Relaxed structures from a DFT study of F on O's site in amorphous In-Ga-Zn oxide (In:Ga:Zn = 2:3:1)

They can include metastable forms and reference structures, such as a clean host or a free molecule. Learned potentials proposed many of the starting structures, and made any amorphous part.

A periodic cell (FGa36In24O101Zn12, charge +1), relaxed in r2SCAN:
174
Lattice="13.0269 0 0 0 13.0269 0 0 0 13.0269" pbc="T T T"
O 0.748 0.496 0.142
O 9.54 1.709 0.073
O 6.431 6.163 0.136
Ga 3.824 9.761 0.063
Ga 9.438 8.73 0.163
O 11.17 9.524 0.323
O 5.489 10.718 0.491
Ga 9.925 0.018 0.589
O 3.081 8.093 0.576
O 3.283 0.189 0.654
Ga 1.91 11.951 0.715
O 8.443 12.034 0.936
Ga 4.902 12.444 0.966
In 4.339 3.99 1.11
O 6.016 2.601 1.249
Zn 6.68 9.236 1.197
O 2.487 3.081 1.436
In 9.955 3.335 1.385
O 12.013 2.894 1.51
Ga 12.63 4.727 1.503
O 0.382 6.466 1.558
O 3.254 10.85 1.684
O 9.192 8.142 1.905
In 12.714 0.9 1.966
Ga 6.529 6.22 1.956
O 0.535 11.598 1.988
In 12.141 10.059 2.099
O 10.776 0.269 2.25
O 10.886 5.193 2.334
Zn 3.816 7.557 2.258
O 5.812 7.911 2.356
O 6.004 12.977 2.401
Ga 7.541 11.87 2.547
O 8.103 5.515 2.566
Ga 6.664 1.724 2.734
O 8.562 2.45 2.737
O 5.268 5.042 2.689
Ga 9.635 6.527 2.755
O 7.372 10.06 2.985
Ga 1.762 2.993 3.096
O 2.866 6.099 3.086
O 0.514 8.914 3.097
O 0.511 4.35 3.222
In 2.159 10.208 3.26
O 1.077 1.306 3.432
O 10.569 10.374 3.351
In 0.996 6.888 3.492
Ga 9.074 9.291 3.614
O 3.571 8.729 3.856
Zn 5.587 9.316 3.935
O 8.106 12.841 3.947
In 9.769 1.059 4.06
In 7.95 4.031 4.138
Ga 4.021 5.09 4.077
O 6.192 2.718 4.2
O 3.174 3.436 4.267
O 9.699 7.586 4.283
In 11.787 4.375 4.37
O 11.277 2.355 4.693
O 9.815 4.802 4.938
O 12.616 6.272 4.975
O 1.784 11.191 4.975
O 5.098 10.794 5.087
O 3.351 0.515 5.193
Zn 11.384 7.794 5.236
Zn 10.969 11.001 5.166
In 1.166 0.153 5.266
O 8.857 10.059 5.398
O 7.125 5.322 5.501
O 8.564 2.317 5.558
O 1.674 7.516 5.556
Ga 3.478 7.888 5.565
Ga 3.232 2.27 5.692
O 4.234 5.976 5.682
Ga 4.694 12.445 5.684
O 5.37 8.27 5.804
O 12.385 12.379 5.782
O 9.916 12.663 5.806
O 11.973 9.472 5.995
In 7.924 12.059 6.001
O 6.237 0.281 6.112
Zn 9.023 6.184 6.133
O 1.466 2.05 6.249
In 6.611 2.311 6.26
Ga 6.211 6.643 6.355
In 10.225 3.135 6.462
Ga 0.79 6.229 6.544
In 0.943 10.104 6.502
O 12.157 4.293 6.758
O 4.55 2.746 6.877
O 1.848 4.74 6.925
O 10.656 7.137 6.928
O 7.787 7.492 6.919
O 3.059 9.299 6.908
Ga 5.09 9.901 6.859
Ga 8.233 9.22 6.952
Ga 11.222 0.033 7.053
Ga 0.632 3.337 7.249
O 6.869 10.485 7.189
O 4.436 11.725 7.479
In 3.854 4.981 7.638
O 11.116 1.72 7.705
O 9.434 4.647 7.745
O 1.234 12.039 7.652
O 5.726 5.85 7.963
In 11.365 8.771 8.097
O 0.145 6.769 8.224
F 2.997 6.911 8.194
O 8.141 12.663 8.163
O 7.09 2.81 8.258
In 11.206 5.692 8.331
O 9.417 9.604 8.317
O 0.14 9.75 8.435
Ga 2.904 12.1 8.422
Zn 6.198 11.936 8.613
O 11.246 12.015 8.61
Ga 4.553 1.972 8.69
O 5.013 9.044 8.661
O 2.994 0.884 8.833
Ga 3.205 8.879 8.754
O 0.447 2.793 8.98
Ga 8.274 4.006 9.002
Ga 12.995 11.567 9.067
O 3.834 3.572 9.191
O 5.643 0.696 9.324
In 9.283 11.434 9.445
Zn 11.258 2.304 9.497
O 2.768 10.669 9.548
In 7.664 1.163 9.632
Ga 6.344 6.304 9.639
Ga 1.553 1.53 9.739
O 10.772 7.392 9.675
O 9.338 2.674 9.906
Ga 1.012 6.908 9.875
O 11.559 4.711 10.112
O 7.183 7.905 10.098
O 0.535 0.038 10.191
O 7.767 5.257 10.212
O 2.164 8.325 10.178
Zn 9.093 8.261 10.196
O 6.706 10.878 10.22
Ga 5.92 9.239 10.299
O 1.661 5.349 10.628
O 4.836 6.016 10.605
Ga 1.599 9.983 10.841
O 12.908 10.651 10.848
O 9.907 10.024 10.914
O 8.626 12.785 10.945
In 3.539 4.407 11.044
In 0.18 3.792 11.066
O 11.904 2.074 11.274
O 1.886 2.533 11.268
O 7.206 2.464 11.346
In 11.322 6.32 11.53
O 0.125 7.423 11.481
Ga 12.587 0.462 11.744
Ga 8.986 2.784 11.733
O 4.789 8.851 11.702
Ga 11.369 10.556 11.831
In 7.309 11.573 12.135
Zn 8.05 5.758 12.164
O 9.527 7.187 12.156
O 4.366 2.878 12.274
Zn 4.778 6.963 12.302
O 2.289 10.651 12.385
Ga 5.947 1.932 12.524
O 11.263 12.339 12.453
O 5.912 0.119 12.567
O 9.321 4.343 12.659
O 12.621 4.969 12.682
O 7.864 9.547 12.783
Zn 2.555 1.806 12.945
O 3.384 5.49 12.92
In 1.553 6.62 12.885

A periodic cell (FGa36In24O101Zn12, charge +1), relaxed in HSE06:
174
Lattice="13.0269 0 0 0 13.0269 0 0 0 13.0269" pbc="T T T"
O 9.543 1.708 0.071
O 6.45 6.191 0.147
Ga 3.816 9.754 0.072
O 0.738 0.495 0.162
Ga 9.445 8.723 0.174
O 11.169 9.534 0.325
O 5.468 10.715 0.513
Ga 9.927 0.024 0.6
O 3.091 8.077 0.581
O 3.282 0.16 0.653
Ga 1.907 11.928 0.732
O 8.439 12.051 0.931
Ga 4.915 12.451 0.962
In 4.325 3.988 1.096
O 5.998 2.605 1.235
Zn 6.688 9.255 1.209
O 2.503 3.063 1.446
In 9.943 3.333 1.382
O 11.988 2.897 1.509
Ga 12.607 4.729 1.494
O 0.395 6.444 1.556
O 3.22 10.818 1.697
O 9.204 8.141 1.911
In 12.701 0.918 1.96
Ga 6.524 6.22 1.964
O 0.517 11.582 1.978
In 12.148 10.044 2.098
O 10.774 0.289 2.256
O 10.872 5.195 2.335
Zn 3.821 7.553 2.272
O 5.817 7.913 2.368
O 6.022 12.999 2.392
Ga 7.55 11.884 2.547
O 8.092 5.523 2.589
Ga 6.657 1.756 2.723
O 8.553 2.465 2.738
O 5.244 5.046 2.666
Ga 9.626 6.528 2.767
O 7.387 10.075 2.988
Ga 1.76 2.995 3.095
O 2.861 6.093 3.086
O 0.516 8.891 3.078
O 0.495 4.333 3.208
In 2.146 10.185 3.277
O 1.059 1.312 3.421
O 10.591 10.363 3.354
In 0.997 6.872 3.491
Ga 9.085 9.301 3.619
O 3.559 8.719 3.868
Zn 5.577 9.307 3.946
O 8.134 12.827 3.952
In 9.758 1.076 4.065
Ga 4.015 5.084 4.073
O 6.208 2.728 4.21
In 7.957 4.04 4.158
O 3.169 3.43 4.269
O 9.708 7.598 4.282
In 11.783 4.379 4.358
O 11.258 2.373 4.688
O 9.824 4.807 4.941
O 12.615 6.265 4.959
O 1.742 11.192 4.963
O 5.067 10.781 5.095
In 1.166 0.162 5.234
O 3.353 0.504 5.186
Zn 11.4 7.798 5.237
Zn 10.982 11.015 5.164
O 8.857 10.069 5.401
O 7.156 5.377 5.476
O 1.692 7.441 5.542
O 8.566 2.338 5.557
Ga 3.467 7.878 5.574
Ga 3.236 2.258 5.686
O 4.251 5.955 5.677
Ga 4.693 12.437 5.689
O 5.347 8.264 5.824
O 12.399 12.404 5.796
O 9.927 12.674 5.809
O 11.983 9.482 5.995
In 7.943 12.056 6
O 6.249 0.259 6.083
Zn 9.028 6.213 6.122
O 1.474 2.037 6.242
In 6.62 2.274 6.261
Ga 6.216 6.65 6.361
In 10.23 3.155 6.454
Ga 0.785 6.188 6.539
In 0.922 10.152 6.524
O 12.187 4.302 6.75
O 4.559 2.708 6.872
O 1.866 4.716 6.932
O 10.673 7.141 6.931
O 7.785 7.514 6.92
O 3.017 9.295 6.905
Ga 5.081 9.902 6.861
Ga 8.231 9.237 6.955
Ga 11.228 0.058 7.051
O 6.861 10.49 7.177
Ga 0.644 3.322 7.25
O 4.423 11.727 7.479
In 3.863 4.98 7.629
O 11.104 1.743 7.696
O 1.229 12.037 7.681
O 9.466 4.647 7.757
O 5.729 5.848 7.96
In 11.354 8.776 8.091
O 7.139 2.801 8.232
O 0.164 6.744 8.223
F 3.021 6.902 8.2
O 8.143 12.655 8.159
In 11.223 5.701 8.329
O 9.424 9.624 8.307
O 0.103 9.767 8.433
Ga 2.901 12.101 8.437
Zn 6.204 11.925 8.62
O 11.249 12.055 8.616
Ga 4.532 1.963 8.685
Ga 3.187 8.89 8.743
O 4.992 9.063 8.659
O 2.986 0.878 8.864
O 0.448 2.778 8.975
Ga 8.296 4.003 9
Ga 12.983 11.572 9.085
O 3.861 3.58 9.18
O 5.653 0.707 9.29
In 9.308 11.453 9.432
Zn 11.254 2.314 9.496
In 7.662 1.166 9.615
Ga 6.349 6.297 9.635
O 2.757 10.67 9.554
O 10.781 7.403 9.668
Ga 1.537 1.523 9.756
O 9.335 2.673 9.923
Ga 1.032 6.883 9.871
O 11.581 4.735 10.108
O 7.174 7.907 10.09
O 0.53 0.03 10.213
O 7.768 5.25 10.202
O 2.143 8.331 10.152
Zn 9.097 8.277 10.201
O 6.668 10.877 10.241
Ga 5.903 9.233 10.299
O 1.67 5.322 10.612
O 4.855 5.997 10.614
Ga 1.595 9.981 10.845
O 9.915 10.048 10.897
O 12.904 10.644 10.856
O 8.608 12.779 10.917
In 3.544 4.406 11.032
In 0.181 3.797 11.071
O 11.923 2.078 11.265
O 7.195 2.441 11.338
O 1.872 2.526 11.277
In 11.347 6.339 11.515
O 0.161 7.394 11.49
Ga 8.961 2.774 11.742
O 4.787 8.849 11.711
Ga 12.587 0.47 11.758
Ga 11.364 10.568 11.836
In 7.318 11.577 12.124
Zn 8.057 5.764 12.159
O 9.553 7.193 12.152
O 4.358 2.88 12.266
Zn 4.792 6.957 12.299
O 2.283 10.635 12.391
Ga 5.933 1.929 12.514
O 11.257 12.35 12.456
O 5.917 0.115 12.565
O 9.275 4.322 12.681
O 12.589 4.961 12.677
O 7.884 9.565 12.798
O 3.376 5.479 12.907
In 1.571 6.626 12.907
Zn 2.549 1.79 12.953

A periodic cell (Ga36In24O102Zn12), relaxed in r2SCAN:
174
Lattice="13.0269 0 0 0 13.0269 0 0 0 13.0269" pbc="T T T"
O 0.753 0.497 0.116
O 9.545 1.693 0.056
Ga 3.853 9.773 0.06
O 6.499 6.22 0.172
Ga 9.483 8.688 0.237
O 11.19 9.54 0.334
O 5.52 10.701 0.49
Ga 9.93 0.007 0.588
O 3.056 8.166 0.628
O 3.283 0.233 0.679
Ga 1.921 11.986 0.706
O 8.432 12.047 0.937
Ga 4.871 12.413 1.01
In 4.362 3.981 1.161
Zn 6.696 9.226 1.202
O 6.017 2.578 1.268
O 2.479 3.121 1.435
In 9.976 3.32 1.353
O 12.056 2.842 1.494
Ga 12.601 4.698 1.472
O 0.486 6.334 1.452
O 3.315 10.918 1.69
In 12.725 0.876 1.954
Ga 6.569 6.244 1.998
O 9.357 8.113 1.977
O 0.546 11.604 1.971
In 12.16 10.032 2.123
O 10.779 0.25 2.248
O 10.827 5.093 2.244
Zn 3.816 7.544 2.268
O 5.808 7.927 2.375
O 5.993 12.955 2.425
O 8.14 5.559 2.598
Ga 7.544 11.868 2.551
O 8.553 2.447 2.718
O 5.294 5.06 2.717
Ga 6.681 1.699 2.752
Ga 9.745 6.496 2.917
O 0.612 8.897 2.984
O 7.385 10.059 2.987
Ga 1.753 3.014 3.101
O 2.87 6.104 3.105
In 2.188 10.229 3.238
O 0.512 4.363 3.253
O 1.1 1.307 3.404
In 0.943 6.83 3.442
O 10.591 10.349 3.386
Ga 9.06 9.292 3.641
O 3.543 8.722 3.862
O 8.107 12.867 3.936
In 9.77 1.095 4.039
Zn 5.574 9.306 3.953
In 7.922 4.051 4.111
Ga 4.027 5.1 4.1
O 12.06 6.543 4.125
O 6.181 2.715 4.197
O 3.185 3.439 4.267
In 11.775 4.465 4.36
O 9.481 7.62 4.41
O 11.258 2.413 4.649
O 9.771 4.848 4.898
O 1.754 11.215 4.943
O 5.053 10.807 5.065
In 1.17 0.184 5.231
O 3.349 0.55 5.218
Zn 11.373 7.898 5.2
Zn 10.942 11.062 5.177
O 8.84 10.143 5.419
O 8.548 2.343 5.544
O 7.093 5.345 5.476
O 1.575 7.332 5.537
Ga 3.414 7.862 5.539
Ga 3.211 2.311 5.726
O 4.233 5.987 5.7
Ga 4.689 12.462 5.678
O 5.336 8.284 5.798
O 12.392 12.42 5.789
O 9.921 12.734 5.811
O 11.944 9.544 6.011
In 7.931 12.099 6.005
O 6.233 0.297 6.108
Zn 9.019 6.277 6.067
O 1.435 2.065 6.225
In 6.599 2.335 6.258
Ga 6.205 6.671 6.34
In 10.219 3.173 6.415
In 0.903 10.188 6.509
O 12.166 4.354 6.637
Ga 5.033 9.906 6.848
O 4.548 2.75 6.908
O 10.723 7.157 6.888
O 7.774 7.53 6.931
O 2.98 9.276 6.856
Ga 8.204 9.262 6.95
O 1.96 4.636 7.01
Ga 11.238 0.098 7.057
Ga 1.429 6.401 7.104
Ga 0.603 3.374 7.205
O 6.818 10.501 7.185
O 4.409 11.724 7.458
O 11.139 1.794 7.688
O 9.452 4.657 7.731
O 1.22 12.055 7.664
In 3.953 4.999 7.752
O 5.83 5.836 7.962
In 11.337 8.783 8.102
O 2.907 6.87 8.155
O 8.146 12.661 8.159
O 7.095 2.815 8.256
In 11.25 5.697 8.261
O 9.402 9.631 8.305
O 0.16 6.743 8.393
O 0.114 9.756 8.445
Ga 2.896 12.093 8.43
O 4.966 9.029 8.637
Zn 6.196 11.914 8.605
O 11.254 12.061 8.605
Ga 4.55 1.953 8.705
Ga 3.166 8.701 8.709
O 2.983 0.885 8.836
O 0.457 2.843 8.956
Ga 8.29 4.016 8.984
Ga 12.989 11.577 9.082
O 5.642 0.667 9.31
O 3.909 3.557 9.271
In 9.313 11.455 9.441
Zn 11.255 2.455 9.478
O 2.768 10.63 9.501
In 7.653 1.159 9.621
Ga 6.4 6.316 9.637
Ga 1.534 1.562 9.716
O 10.743 7.363 9.653
O 9.311 2.662 9.903
O 11.568 4.656 10.026
Ga 1.001 6.94 10.028
O 7.182 7.934 10.098
O 0.545 0.053 10.181
O 7.803 5.259 10.216
Zn 9.098 8.274 10.241
O 6.658 10.873 10.235
O 2.184 8.333 10.282
Ga 5.877 9.236 10.265
O 4.874 6.016 10.583
Ga 1.648 10.029 10.841
O 1.675 5.395 10.855
O 9.959 10.033 10.872
O 12.943 10.674 10.87
O 8.601 12.769 10.943
In 0.163 3.794 11.113
In 3.576 4.419 11.099
O 11.902 2.07 11.246
O 1.878 2.549 11.26
O 7.169 2.425 11.35
In 11.279 6.278 11.499
O 0.072 7.419 11.575
Ga 12.58 0.468 11.724
Ga 8.945 2.76 11.728
O 4.804 8.832 11.714
Ga 11.392 10.551 11.838
O 9.519 7.207 12.139
In 7.295 11.554 12.144
Zn 8.072 5.761 12.181
O 4.356 2.87 12.314
Zn 4.887 6.955 12.292
O 2.35 10.706 12.378
O 11.262 12.341 12.441
Ga 5.925 1.899 12.549
O 5.884 0.089 12.596
O 9.27 4.311 12.64
O 12.331 4.854 12.66
O 7.927 9.538 12.831
Zn 2.545 1.832 12.949
In 1.673 6.678 12.875
O 3.528 5.542 12.968

A periodic cell (Ga36In24O102Zn12), relaxed in HSE06:
174
Lattice="13.0269 0 0 0 13.0269 0 0 0 13.0269" pbc="T T T"
O 0.743 0.495 0.137
O 9.546 1.695 0.061
Ga 3.841 9.764 0.068
O 6.51 6.246 0.179
Ga 9.481 8.693 0.229
O 11.184 9.551 0.332
O 5.495 10.701 0.508
Ga 9.933 0.016 0.597
O 3.075 8.135 0.618
O 3.283 0.2 0.67
Ga 1.915 11.962 0.723
O 8.432 12.061 0.929
Ga 4.885 12.422 1
In 4.348 3.974 1.148
Zn 6.702 9.246 1.213
O 6.002 2.585 1.254
O 2.497 3.094 1.448
In 9.958 3.325 1.359
O 12.024 2.852 1.489
Ga 12.575 4.704 1.472
O 0.498 6.315 1.454
O 3.276 10.885 1.702
In 12.711 0.9 1.95
Ga 6.553 6.242 2.002
O 9.336 8.116 1.963
O 0.526 11.592 1.963
In 12.165 10.026 2.112
O 10.811 5.108 2.248
O 10.779 0.267 2.253
Zn 3.817 7.547 2.28
O 5.812 7.931 2.386
O 6.011 12.979 2.412
Ga 7.554 11.884 2.548
O 8.117 5.555 2.611
Ga 6.673 1.733 2.742
O 8.543 2.459 2.723
O 5.262 5.064 2.696
Ga 9.71 6.501 2.892
O 0.609 8.885 2.964
O 7.397 10.076 2.986
Ga 1.75 3.012 3.101
O 2.861 6.108 3.114
O 0.491 4.336 3.236
In 2.171 10.212 3.256
O 1.081 1.308 3.397
In 0.947 6.827 3.438
O 10.61 10.335 3.384
Ga 9.068 9.303 3.639
O 3.532 8.718 3.874
O 8.133 12.853 3.94
In 9.76 1.107 4.045
Zn 5.562 9.302 3.963
In 7.932 4.057 4.138
Ga 4.016 5.097 4.098
O 6.197 2.725 4.209
O 12.108 6.518 4.166
O 3.177 3.436 4.27
In 11.777 4.467 4.367
O 9.51 7.624 4.385
O 11.236 2.426 4.645
O 9.779 4.843 4.91
O 1.719 11.213 4.937
O 5.033 10.796 5.078
In 1.171 0.189 5.211
O 3.351 0.539 5.214
Zn 11.39 7.892 5.198
Zn 10.966 11.07 5.168
O 7.119 5.405 5.444
O 8.834 10.14 5.415
O 8.548 2.356 5.547
O 1.593 7.304 5.539
Ga 3.409 7.858 5.55
Ga 3.218 2.3 5.72
O 4.241 5.974 5.696
Ga 4.687 12.453 5.687
O 5.318 8.281 5.817
O 12.401 12.449 5.796
O 9.931 12.729 5.809
Zn 9.024 6.304 6.046
O 11.96 9.548 6.003
In 7.948 12.091 6.001
O 6.245 0.273 6.081
O 1.445 2.058 6.219
In 6.609 2.294 6.262
Ga 6.212 6.681 6.346
In 10.22 3.182 6.414
In 0.897 10.208 6.527
O 12.18 4.342 6.637
O 4.558 2.713 6.905
O 10.735 7.161 6.892
O 7.777 7.548 6.926
O 2.955 9.276 6.862
Ga 5.032 9.908 6.855
O 1.976 4.624 7.025
Ga 8.204 9.275 6.953
Ga 11.238 0.111 7.054
Ga 1.443 6.387 7.105
Ga 0.616 3.365 7.206
O 6.816 10.505 7.179
O 4.401 11.728 7.463
O 11.112 1.8 7.687
O 9.484 4.649 7.75
In 3.962 5.005 7.747
O 1.217 12.048 7.686
O 5.831 5.84 7.959
O 2.923 6.867 8.145
In 11.329 8.787 8.091
O 7.141 2.808 8.235
O 8.149 12.655 8.155
In 11.267 5.701 8.255
O 9.411 9.648 8.296
O 0.181 6.721 8.398
O 0.083 9.767 8.438
Ga 2.893 12.093 8.443
O 4.954 9.044 8.641
Zn 6.203 11.909 8.614
O 11.256 12.082 8.606
Ga 4.529 1.946 8.702
Ga 3.16 8.703 8.7
O 2.976 0.879 8.867
O 0.454 2.826 8.948
Ga 8.312 4.012 8.988
Ga 12.981 11.577 9.091
O 5.654 0.683 9.281
O 3.93 3.567 9.26
In 9.333 11.471 9.428
Zn 11.255 2.458 9.479
O 2.761 10.637 9.512
In 7.657 1.163 9.606
Ga 6.403 6.311 9.636
O 10.755 7.374 9.644
Ga 1.516 1.554 9.731
O 9.313 2.664 9.924
O 11.595 4.684 10.026
Ga 1.018 6.923 10.03
O 7.176 7.936 10.089
O 0.537 0.045 10.198
O 7.801 5.253 10.21
Zn 9.104 8.284 10.235
O 2.169 8.339 10.254
Ga 5.867 9.233 10.271
O 6.627 10.875 10.254
O 4.887 6.001 10.591
Ga 1.644 10.027 10.841
O 1.686 5.382 10.859
O 9.961 10.053 10.862
O 12.938 10.665 10.87
O 8.586 12.764 10.915
In 0.16 3.798 11.121
In 3.583 4.415 11.088
O 11.92 2.074 11.239
O 7.163 2.407 11.343
O 1.861 2.545 11.266
In 11.305 6.302 11.484
O 0.102 7.401 11.582
Ga 12.582 0.475 11.737
Ga 8.927 2.754 11.74
O 4.803 8.832 11.722
Ga 11.387 10.563 11.838
O 9.542 7.213 12.132
In 7.303 11.562 12.133
Zn 8.079 5.769 12.179
O 4.348 2.865 12.303
Zn 4.888 6.949 12.293
O 2.335 10.684 12.388
O 11.258 12.351 12.442
Ga 5.916 1.898 12.538
O 5.893 0.089 12.592
O 9.226 4.294 12.668
O 12.322 4.865 12.656
O 7.933 9.558 12.835
In 1.681 6.66 12.887
Zn 2.54 1.814 12.953
O 3.522 5.521 12.958

A periodic cell (FGa36In24O101Zn12, charge -1), relaxed in r2SCAN:
174
Lattice="13.0269 0 0 0 13.0269 0 0 0 13.0269" pbc="T T T"
O 9.588 1.667 0.048
In 1.72 6.745 0.049
O 0.677 0.478 0.126
Ga 9.417 8.712 0.147
Ga 3.798 9.838 0.099
O 6.671 6.364 0.185
O 11.173 9.475 0.283
O 3.257 0.293 0.52
O 3.791 6.073 0.493
O 5.504 10.761 0.463
Ga 1.902 12.041 0.636
Ga 9.935 13.006 0.58
O 2.732 8.491 0.891
O 8.41 12.059 0.906
Ga 4.828 12.482 0.965
In 4.316 4.117 1.088
O 5.958 2.669 1.157
Zn 6.674 9.243 1.155
In 10.034 3.324 1.327
O 12.084 2.86 1.518
O 2.6 3.034 1.517
Ga 12.578 4.767 1.535
O 0.318 6.469 1.56
O 3.323 11.081 1.673
O 9.222 8.133 1.893
O 0.562 11.515 1.905
In 12.717 0.874 1.983
Ga 6.537 6.265 1.989
Zn 3.83 7.436 2.146
In 12.124 10.03 2.069
O 10.776 0.241 2.24
O 5.791 7.952 2.341
O 5.994 -0.001 2.357
O 10.86 5.154 2.471
Ga 7.502 11.882 2.514
Ga 6.636 1.792 2.625
O 8.558 2.469 2.683
O 8.067 5.618 2.737
O 5.317 5.061 2.751
Ga 9.652 6.541 2.796
O 7.381 10.064 2.934
Ga 1.755 2.987 3.11
O 0.451 8.893 3.13
In 2.161 10.137 3.083
O 0.495 4.343 3.243
O 2.843 6.12 3.21
O 10.564 10.41 3.32
O 1.094 1.276 3.427
In 0.966 6.884 3.498
Ga 9.079 9.316 3.594
O 3.586 8.735 3.816
Zn 5.569 9.306 3.903
O 8.117 12.777 3.932
In 9.723 1.057 4.042
O 6.174 2.698 4.13
In 7.942 4.026 4.136
Ga 4.038 5.062 4.096
O 3.176 3.424 4.285
O 9.751 7.636 4.28
In 11.774 4.375 4.429
O 11.226 2.358 4.68
O 1.715 11.123 4.825
O 9.771 4.81 5.016
O 12.644 6.273 5.013
O 5.215 10.811 5.084
Zn 10.982 11.043 5.137
O 3.368 0.467 5.201
Zn 11.409 7.808 5.242
In 1.19 0.083 5.264
O 8.825 10.043 5.374
O 8.54 2.301 5.518
Ga 3.498 7.896 5.519
O 1.649 7.651 5.582
Ga 3.243 2.231 5.674
O 6.922 4.94 5.708
O 4.232 5.972 5.692
Ga 4.764 12.459 5.68
O 12.333 12.479 5.722
O 5.397 8.227 5.787
O 9.877 12.648 5.809
O 11.945 9.502 5.973
In 7.887 12.044 5.986
O 6.261 0.36 6.111
O 1.474 2.027 6.186
In 6.582 2.459 6.233
Zn 9.132 6.131 6.272
Ga 6.185 6.519 6.342
In 0.982 9.986 6.372
In 10.177 3.093 6.483
Ga 0.846 6.297 6.562
O 12.123 4.218 6.719
O 1.839 4.742 6.85
O 7.793 7.402 6.763
O 3.129 9.362 6.846
Ga 5.118 9.873 6.842
O 4.52 2.745 6.891
Ga 8.229 9.154 6.901
Ga 11.183 0.044 7.05
O 10.74 7.109 6.953
Ga 0.642 3.319 7.176
O 6.886 10.422 7.21
O 4.469 11.728 7.465
O 1.243 12.006 7.525
In 3.816 4.967 7.64
O 10.917 1.671 7.795
O 9.525 4.658 7.818
O 5.665 5.88 8.013
F 3.046 6.991 7.987
In 11.398 8.757 8.111
O 7.188 2.82 8.232
O 8.103 12.604 8.155
O 0.23 6.733 8.251
O 9.391 9.504 8.299
O 0.197 9.713 8.341
Ga 2.891 12.091 8.344
In 11.363 5.651 8.355
O 11.24 11.902 8.524
Zn 6.165 11.927 8.636
Ga 4.474 1.958 8.707
Ga 3.17 8.911 8.694
O 4.986 9.05 8.679
O 2.931 0.863 8.798
O 0.351 2.694 8.844
Ga 8.326 4.011 9.043
Ga 13.01 11.498 8.974
O 3.769 3.57 9.197
O 5.627 0.721 9.292
In 9.279 11.393 9.406
Zn 11.331 2.515 9.498
O 2.722 10.684 9.491
In 7.675 1.165 9.563
Ga 1.433 1.489 9.664
Ga 6.296 6.263 9.686
O 10.794 7.355 9.665
Ga 1.352 6.589 9.907
O 9.35 2.703 9.978
O 11.742 4.643 10.133
O 7.124 7.891 10.126
O 2.187 8.308 10.125
O 0.46 12.982 10.119
O 7.779 5.284 10.207
Zn 9.075 8.218 10.18
Ga 5.856 9.229 10.327
O 6.605 10.88 10.252
O 4.835 5.926 10.721
Ga 1.618 9.943 10.823
O 9.918 9.989 10.849
O 12.899 10.539 10.788
O 8.595 12.761 10.894
In 3.204 4.541 10.952
O 1.755 2.412 11.197
O 11.872 2.012 11.293
O 7.118 2.41 11.277
In 11.412 6.39 11.496
O 0.332 7.164 11.475
In 0.046 3.716 11.565
Ga 12.558 0.395 11.699
Ga 8.859 2.716 11.775
O 4.742 8.834 11.78
Ga 11.371 10.505 11.788
Zn 8.139 5.787 12.137
O 9.554 7.219 12.088
In 7.246 11.629 12.126
O 4.271 3.085 12.21
Zn 5.036 6.978 12.315
O 2.323 10.742 12.314
Ga 5.793 2.001 12.438
O 1.668 4.742 12.414
O 11.241 12.273 12.419
O 5.836 0.179 12.549
O 9.019 4.226 12.785
O 7.873 9.576 12.758
Zn 2.561 1.952 12.89
O 11.828 4.849 12.859
